Relaxed structures: R-3m NaLuS2(10-14) on R-3m KLuS2(10-11)

4 cells of NaLuS2(10-14) on 4 of KLuS2(10-11), with [1-210] along [01-1-1]; the film is strained by −1.4% and −4.4% in the plane and +1.6% along its normal. The learned potential PET-MAD placed the film on the substrate, for up to three pairs of terminations. DFT then relaxed up to 6 Å on each side of the interface, with the rest of the substrate held and the rest of the film rigid, and the same atoms of each slab alone.

The interface (24 K, 52 Lu, 28 Na and 104 S atoms), relaxed in r2SCAN+rVV10:
208
Lattice="-1.9641 7.3403 0 -13.7486 -7.3403 0 0 0 53.76" pbc="T T F"
K -11.811 -2.948 7.226
K -5.919 4.393 7.226
S -13.722 -0.709 8.045
S -5.866 -0.709 8.045
S -9.849 -0.79 8.098
S -1.993 -0.79 8.098
Lu -13.766 -6.816 9.129
Lu -7.874 0.524 9.129
Lu -11.771 0.577 9.167
Lu -3.915 0.577 9.167
S -11.798 -4.993 9.828
S -5.906 2.347 9.828
S -9.807 2.295 9.863
S -1.95 2.295 9.863
K -13.791 -2.695 10.544
K -5.935 -2.695 10.544
K -9.779 -2.715 10.569
K -3.886 4.625 10.569
S -7.847 -0.376 11.547
S -1.954 6.964 11.547
S -11.794 -0.379 11.554
S -3.938 -0.379 11.554
Lu -11.786 -6.016 12.357
Lu -9.818 1.312 12.355
Lu -5.893 1.324 12.357
Lu -1.962 1.312 12.355
S -13.749 -4.426 13.257
S -9.82 -4.426 13.257
S -7.856 2.914 13.257
S -3.928 2.914 13.257
K -11.784 -2.102 14.041
K -7.856 -2.102 14.041
K -5.892 5.238 14.041
K -1.964 5.238 14.041
S -13.749 0.222 14.825
S -9.82 0.222 14.825
S -5.892 0.222 14.825
S -1.964 0.222 14.825
Lu -13.749 -5.51 15.722
Lu -11.784 1.831 15.722
Lu -7.856 1.831 15.722
Lu -3.928 1.831 15.722
S -11.784 -3.901 16.618
S -7.856 -3.901 16.618
S -5.892 3.439 16.618
S -1.964 3.44 16.618
K -13.749 -1.577 17.402
K -9.82 -1.577 17.402
K -5.892 -1.577 17.402
K -3.928 5.764 17.402
S -13.749 -6.593 18.187
S -11.784 0.748 18.187
S -7.856 0.747 18.187
S -3.928 0.748 18.187
Lu -11.784 -4.984 19.083
Lu -9.82 2.356 19.083
Lu -5.892 2.356 19.083
Lu -1.964 2.356 19.083
S -13.749 -3.375 19.979
S -9.82 -3.375 19.979
S -7.856 3.965 19.979
S -3.928 3.965 19.979
K -11.784 -1.051 20.763
K -7.856 -1.051 20.763
K -3.928 -1.051 20.763
K -1.964 6.289 20.763
S -11.785 -6.067 21.548
S -9.82 1.273 21.548
S -5.892 1.273 21.548
S -1.964 1.273 21.548
Lu -13.72 -4.487 22.445
Lu -9.836 -4.477 22.428
Lu -3.967 2.896 22.418
Lu -7.836 2.878 22.469
S -1.947 4.539 23.203
S -7.852 -2.837 23.254
S -5.918 4.523 23.344
S -11.789 -2.9 23.406
K -1.978 -0.495 24.052
K -9.686 -0.534 24.198
K -5.926 -0.413 24.197
K -13.808 -0.554 24.278
S -11.713 1.719 24.848
S -13.838 -5.568 24.898
S -3.977 1.922 24.915
S -7.818 1.894 25.024
Lu -1.989 3.576 25.545
Lu -7.848 -3.816 25.63
Lu -11.742 -4.119 25.843
Lu -5.905 3.639 25.92
S -3.813 5.057 26.539
S -9.831 -2.567 26.61
S -6.034 -2.192 26.609
S -13.763 -2.672 26.874
K -11.606 -0.301 27.101
K -3.165 0.248 27.168
S -11.548 -5.522 28.443
S -5.955 3.471 28.842
Lu -6.161 -2.307 29.244
Lu -13.541 -3.955 29.327
Na -9.924 -3.214 29.294
Lu -14.545 -0.46 29.478
S -4.91 -0.041 29.517
S -1.096 0.986 29.541
S -9.413 2.716 29.541
S -8.432 -0.9 29.608
Lu -7.12 1.315 29.633
Na -4.491 5.759 29.558
S -12.274 -1.713 29.718
Na -3.577 2.357 29.729
S -2.073 4.623 29.702
Na -10.88 0.528 29.866
S -13.488 -4.114 32.09
S -6.128 -2.299 32.082
S -14.504 -0.355 32.114
Lu -1.055 0.977 32.246
S -7.115 1.416 32.206
Lu -8.371 -0.927 32.283
Na -4.707 0.001 32.321
Lu -9.377 2.809 32.279
Lu -1.968 4.636 32.324
S -9.668 -3.188 32.429
Na -12.094 -1.803 32.406
Na -5.713 3.724 32.39
S -4.251 5.997 32.444
Na -11.118 -5.447 32.456
S -10.635 0.504 32.498
S -3.298 2.359 32.467
S -8.34 -0.867 35
S -0.975 0.968 35
S -9.322 2.803 35
S -1.957 4.638 35
Na -13.306 -4.068 35.123
Lu -9.622 -3.15 35.124
Na -5.94 -2.233 35.123
Na -14.288 -0.398 35.123
Lu -10.604 0.52 35.124
Na -6.922 1.437 35.123
Lu -3.239 2.355 35.124
Lu -4.221 6.026 35.124
S -10.904 -5.433 35.248
S -11.886 -1.763 35.248
S -4.521 0.072 35.248
S -5.503 3.742 35.248
S -9.605 -3.139 37.809
S -10.587 0.531 37.809
S -3.221 2.366 37.809
S -4.203 6.036 37.809
Lu -10.887 -5.422 37.933
Lu -11.869 -1.752 37.933
Na -8.187 -0.835 37.932
Lu -4.503 0.083 37.933
Na -0.821 1 37.932
Na -9.169 2.835 37.932
Lu -5.485 3.753 37.933
Na -1.803 4.67 37.932
S -13.151 -4.035 38.057
S -5.786 -2.2 38.057
S -14.133 -0.365 38.057
S -6.768 1.47 38.057
S -10.869 -5.412 40.619
S -11.851 -1.741 40.619
S -4.486 0.094 40.619
S -5.468 3.764 40.619
Lu -13.133 -4.025 40.742
Na -9.451 -3.107 40.742
Lu -5.768 -2.189 40.742
Lu -14.115 -0.354 40.742
Na -10.433 0.563 40.742
Lu -6.75 1.481 40.742
Na -3.068 2.398 40.742
Na -4.05 6.068 40.742
S -8.032 -0.802 40.867
S -0.667 1.033 40.867
S -9.014 2.868 40.867
S -1.649 4.703 40.867
S -13.107 -4.01 43.435
S -5.742 -2.175 43.435
S -14.089 -0.34 43.435
S -6.724 1.495 43.435
Na -10.727 -5.391 43.585
S -9.299 -3.095 43.596
Na -11.709 -1.721 43.585
Lu -7.987 -0.794 43.559
Na -4.343 0.114 43.585
S -10.281 0.576 43.596
Lu -0.622 1.041 43.559
S -2.916 2.411 43.596
Lu -8.969 2.876 43.559
Na -5.325 3.784 43.585
Lu -1.604 4.711 43.559
S -3.898 6.081 43.596
Lu -9.377 -3.108 46.179
S -8.057 -0.807 46.242
Lu -10.358 0.562 46.179
S -0.691 1.028 46.242
Lu -2.993 2.397 46.179
S -9.039 2.863 46.242
S -1.673 4.698 46.242
Lu -3.975 6.067 46.179
Na -12.95 -4.003 46.385
Na -5.584 -2.167 46.385
Na -13.932 -0.332 46.385
Na -6.567 1.503 46.385
S -10.528 -5.374 46.566
S -11.51 -1.704 46.566
S -4.145 0.132 46.566
S -5.127 3.802 46.566

The strained slab of R-3m NaLuS2(10-14) alone (28 Lu, 28 Na and 56 S atoms), relaxed in r2SCAN+rVV10:
112
Lattice="-1.9641 7.3403 0 -13.7486 -7.3403 0 0 0 30.72" pbc="T T F"
S -11.26 -5.483 6.737
S -12.242 -1.813 6.736
S -4.877 0.022 6.736
S -5.858 3.693 6.737
Na -9.813 -3.18 6.875
Na -10.795 0.49 6.879
Na -3.43 2.325 6.876
Na -4.412 5.996 6.873
S -8.316 -0.871 7.048
S -0.951 0.964 7.048
S -9.298 2.799 7.048
S -1.933 4.634 7.048
Lu -13.394 -4.077 7.117
Lu -6.029 -2.242 7.117
Lu -14.376 -0.407 7.117
Lu -7.011 1.428 7.117
Na -11.05 -5.459 9.696
S -13.471 -4.089 9.692
S -6.105 -2.254 9.693
Na -12.032 -1.789 9.692
Lu -8.39 -0.882 9.737
S -14.453 -0.419 9.692
Na -4.666 0.046 9.693
Lu -1.024 0.953 9.737
S -7.087 1.416 9.693
Lu -9.372 2.789 9.737
Na -5.649 3.716 9.695
Lu -2.007 4.624 9.736
S -9.642 -3.168 9.865
S -10.625 0.503 9.865
S -3.259 2.338 9.865
S -4.241 6.008 9.865
S -8.349 -0.872 12.43
S -0.984 0.964 12.43
S -9.331 2.799 12.43
S -1.966 4.634 12.43
Na -13.315 -4.073 12.552
Lu -9.631 -3.155 12.554
Na -5.949 -2.238 12.552
Na -14.297 -0.402 12.552
Lu -10.613 0.515 12.554
Na -6.931 1.432 12.552
Lu -3.248 2.35 12.554
Lu -4.23 6.021 12.554
S -10.914 -5.438 12.678
S -11.896 -1.768 12.678
S -4.53 0.067 12.678
S -5.512 3.738 12.678
S -9.614 -3.144 15.239
S -10.596 0.526 15.239
S -3.231 2.361 15.239
S -4.213 6.031 15.239
Lu -10.896 -5.427 15.363
Lu -11.878 -1.757 15.363
Na -8.196 -0.84 15.362
Lu -4.512 0.078 15.363
Na -0.83 0.995 15.362
Na -9.178 2.83 15.362
Lu -5.494 3.748 15.363
Na -1.812 4.665 15.362
S -13.16 -4.04 15.487
S -5.795 -2.205 15.487
S -14.142 -0.37 15.487
S -6.777 1.465 15.487
S -10.878 -5.416 18.048
S -11.86 -1.746 18.048
S -4.495 0.089 18.048
S -5.477 3.759 18.048
Lu -13.142 -4.029 18.172
Na -9.46 -3.112 18.171
Lu -5.777 -2.194 18.172
Lu -14.124 -0.359 18.172
Na -10.442 0.558 18.171
Lu -6.759 1.476 18.172
Na -3.077 2.393 18.171
Na -4.059 6.063 18.171
S -8.041 -0.807 18.296
S -0.676 1.028 18.296
S -9.023 2.863 18.296
S -1.658 4.698 18.296
S -13.116 -4.015 20.865
S -5.751 -2.18 20.865
S -14.098 -0.345 20.865
S -6.733 1.49 20.865
Na -10.736 -5.396 21.015
S -9.308 -3.099 21.026
Na -11.718 -1.726 21.015
Lu -7.996 -0.799 20.989
Na -4.353 0.109 21.015
S -10.29 0.571 21.026
Lu -0.631 1.036 20.989
S -2.925 2.406 21.026
Lu -8.978 2.871 20.989
Na -5.335 3.779 21.015
Lu -1.613 4.706 20.989
S -3.907 6.076 21.026
Lu -9.386 -3.113 23.609
Lu -10.368 0.557 23.609
Lu -3.002 2.392 23.609
Lu -3.984 6.062 23.609
S -8.066 -0.812 23.672
S -0.701 1.023 23.672
S -9.048 2.858 23.672
S -1.683 4.693 23.672
Na -12.959 -4.007 23.815
Na -5.594 -2.172 23.815
Na -13.941 -0.337 23.815
Na -6.576 1.498 23.815
S -10.537 -5.378 23.996
S -11.519 -1.708 23.996
S -4.154 0.127 23.996
S -5.136 3.797 23.996
